Relaxed crystal structures

GdCoGa2 (Cmmm), relaxed in r2SCAN:
{"group": "Cmmm", "cell": {"a": 4.09, "b": 17.634, "c": 4.046}, "sites": [["Gd", "4i", 0, 0.3558, 0], ["Co", "4j", 0, 0.0731, 0.5], ["Ga", "2a", 0, 0, 0], ["Ga", "2c", 0.5, 0, 0.5], ["Ga", "4j", 0, 0.2085, 0.5]]}

UCoAs2 (P4/nmm), relaxed in r2SCAN:
{"group": "P4/nmm", "origin": 2, "cell": {"a": 4.016, "c": 8.989}, "sites": [["U", "2c", 0.25, 0.25, 0.2484], ["Co", "2a", 0.75, 0.25, 0], ["As", "2b", 0.75, 0.25, 0.5], ["As", "2c", 0.25, 0.25, 0.8518]]}

Rh2CoSn (I4/mmm), relaxed in r2SCAN:
{"group": "I4/mmm", "cell": {"a": 4.29, "c": 6.389}, "sites": [["Rh", "4d", 0, 0.5, 0.25], ["Co", "2a", 0, 0, 0], ["Sn", "2b", 0, 0, 0.5]]}

ZrTc (Pm-3m), relaxed in r2SCAN:
{"group": "Pm-3m", "cell": {"a": 3.278}, "sites": [["Zr", "1a", 0, 0, 0], ["Tc", "1b", 0.5, 0.5, 0.5]]}
